Relaxed structures: P6/mmm TaB2(0001) on Fm-3m Rh(111)

3 cells of TaB2(0001) on 4 of Rh(111), with [01-10] along [10-1]; the film is strained by +0.5% and +0.5% in the plane and −0.2% along its normal. The learned potential PET-MAD placed the film on the substrate, for up to three pairs of terminations. DFT then relaxed up to 6 Å on each side of the interface, with the rest of the substrate held and the rest of the film rigid, and the same atoms of each slab alone.

The interface (24 B, 24 Rh and 12 Ta atoms), relaxed in r2SCAN+rVV10:
60
Lattice="5.3662 0 0 -2.6831 4.6473 0 0 0 38.4" pbc="T T F"
Rh 1.344 0.774 6.946
Rh 4.027 0.774 6.946
Rh 0.002 3.098 6.946
Rh 2.685 3.098 6.946
Rh 0.001 1.547 9.085
Rh 2.684 1.547 9.085
Rh -1.341 3.871 9.085
Rh 1.342 3.871 9.085
Rh 0.006 0.005 11.248
Rh 2.689 0.005 11.248
Rh -1.336 2.328 11.248
Rh 1.347 2.328 11.248
Rh 1.352 0.776 13.436
Rh 4.032 0.781 13.44
Rh 0.005 3.1 13.44
Rh 2.686 3.104 13.444
Rh 0.047 1.529 15.602
Rh 2.703 1.573 15.618
Rh -1.345 3.856 15.618
Rh 1.319 3.893 15.612
Rh 2.588 0.064 17.808
Rh -1.273 2.294 17.808
Rh 1.371 2.381 17.912
Rh 2.655 4.604 17.91
Ta 0.649 1.174 20.048
Ta 3.292 2.744 20.069
Ta 0.706 4.238 20.065
B 2.443 1.168 21.63
B 4.231 1.169 21.633
B -0.24 2.72 21.634
B -1.133 4.268 21.629
B 1.548 2.716 21.673
B 2.446 4.27 21.672
Ta 0.655 1.17 23.303
Ta 3.34 2.718 23.311
Ta 0.652 4.269 23.311
B 2.443 1.17 24.943
B 4.232 1.17 24.943
B -0.24 2.719 24.943
B 1.549 2.719 24.943
B -1.134 4.268 24.943
B 2.443 4.268 24.943
Ta 0.655 1.17 26.594
Ta 3.338 2.719 26.594
Ta 0.654 4.268 26.594
B 2.442 1.169 28.229
B 4.231 1.169 28.229
B -0.241 2.718 28.229
B 1.548 2.718 28.229
B -1.135 4.267 28.229
B 2.442 4.267 28.229
Ta 0.654 1.167 29.857
Ta 3.337 2.716 29.857
Ta 0.654 4.265 29.857
B 2.444 1.168 31.479
B 4.233 1.166 31.478
B -0.239 2.717 31.479
B 1.55 2.715 31.478
B -1.134 4.264 31.478
B 2.444 4.266 31.479

The strained slab of P6/mmm TaB2(0001) alone (24 B and 12 Ta atoms), relaxed in r2SCAN+rVV10:
36
Lattice="5.3662 0 0 -2.6831 4.6473 0 0 0 25.6" pbc="T T F"
Ta 0.662 1.169 7.156
Ta 3.345 2.718 7.156
Ta 0.662 4.267 7.156
B 2.451 1.169 8.653
B 4.239 1.168 8.653
B -0.232 2.718 8.653
B 1.556 2.717 8.653
B -1.127 4.266 8.653
B 2.451 4.267 8.653
Ta 0.662 1.169 10.321
Ta 3.345 2.718 10.321
Ta 0.662 4.267 10.321
B 2.451 1.169 11.964
B 4.239 1.169 11.964
B -0.233 2.718 11.964
B 1.556 2.718 11.964
B -1.127 4.267 11.964
B 2.45 4.267 11.964
Ta 0.662 1.169 13.616
Ta 3.345 2.718 13.616
Ta 0.662 4.267 13.616
B 2.45 1.168 15.25
B -0.233 2.717 15.25
B 2.45 4.266 15.25
B 4.238 1.168 15.25
B 1.555 2.717 15.25
B -1.128 4.266 15.25
Ta 0.662 1.166 16.879
Ta 3.345 2.715 16.879
Ta 0.662 4.264 16.879
B 2.451 1.167 18.5
B 4.24 1.165 18.5
B -0.232 2.716 18.5
B 1.557 2.715 18.5
B -1.126 4.264 18.5
B 2.451 4.265 18.5

The interface (24 B, 24 Rh and 12 Ta atoms), relaxed in r2SCAN+rVV10:
60
Lattice="5.3662 0 0 -2.6831 4.6473 0 0 0 38.4" pbc="T T F"
Rh 1.344 0.774 7.091
Rh 4.027 0.774 7.091
Rh 0.002 3.098 7.091
Rh 2.685 3.098 7.091
Rh 0.001 1.547 9.23
Rh 2.684 1.547 9.23
Rh -1.341 3.871 9.23
Rh 1.342 3.871 9.23
Rh 0.006 0.005 11.393
Rh 2.689 0.005 11.393
Rh -1.336 2.328 11.393
Rh 1.347 2.328 11.393
Rh 1.351 0.776 13.581
Rh 4.032 0.778 13.574
Rh 0.007 3.101 13.574
Rh 2.692 3.1 13.598
Rh 0.009 1.551 15.729
Rh 2.695 1.526 15.764
Rh -1.309 3.884 15.763
Rh 1.342 3.879 15.759
Rh 0.003 0.015 17.907
Rh -1.327 2.323 17.903
Rh 1.336 2.324 17.907
Rh 2.685 0.007 18.674
B 0.871 0.006 19.938
B 4.503 0.005 19.938
B 1.778 1.579 19.939
B 3.595 1.579 19.94
B -0.904 3.08 19.94
B 0.913 3.08 19.938
Ta 2.687 0.005 21.621
Ta 0.001 1.556 21.591
Ta 2.691 3.102 21.591
B 0.9 0.005 23.212
B 4.475 0.006 23.212
B 1.794 1.554 23.212
B 3.58 1.551 23.211
B -0.888 3.107 23.212
B 0.897 3.104 23.212
Ta 2.688 0.005 24.855
Ta 0.005 1.554 24.855
Ta 2.688 3.103 24.855
B 0.899 0.005 26.506
B 4.477 0.005 26.506
B 1.793 1.554 26.506
B 3.582 1.554 26.506
B -0.89 3.103 26.506
B 0.899 3.103 26.506
Ta 2.687 0.003 28.152
Ta 0.004 1.552 28.152
Ta 2.687 3.101 28.152
B 0.896 0.004 29.822
B 4.475 0.003 29.821
B 1.792 1.552 29.821
B 3.58 1.554 29.822
B -0.891 3.101 29.821
B 0.897 3.103 29.822
Ta 2.688 0.004 31.37
Ta 0.004 1.553 31.37
Ta 2.688 3.102 31.37

The strained slab of P6/mmm TaB2(0001) alone (24 B and 12 Ta atoms), relaxed in r2SCAN+rVV10:
36
Lattice="5.3662 0 0 -2.6831 4.6473 0 0 0 25.6" pbc="T T F"
B 0.904 0.008 7.092
B 4.48 0.004 7.091
B 1.797 1.553 7.092
B 3.588 1.557 7.092
B -0.886 3.103 7.092
B 0.904 3.105 7.092
Ta 2.692 0.006 8.741
Ta 0.009 1.555 8.741
Ta 2.692 3.104 8.741
B 0.904 0.006 10.342
B 4.481 0.006 10.342
B 1.798 1.555 10.342
B 3.587 1.555 10.342
B -0.885 3.104 10.342
B 0.904 3.104 10.342
Ta 2.692 0.006 11.984
Ta 0.009 1.555 11.984
Ta 2.692 3.104 11.984
B 0.904 0.006 13.636
B 4.481 0.006 13.636
B 1.798 1.555 13.636
B 3.587 1.555 13.636
B -0.885 3.104 13.636
B 0.904 3.104 13.636
Ta 2.692 0.004 15.282
Ta 0.009 1.553 15.282
Ta 2.692 3.102 15.282
B 0.901 0.005 16.952
B 4.48 0.004 16.951
B 1.797 1.553 16.951
B 3.584 1.554 16.952
B -0.886 3.102 16.951
B 0.901 3.103 16.952
Ta 2.692 0.004 18.499
Ta 0.009 1.553 18.499
Ta 2.692 3.102 18.499
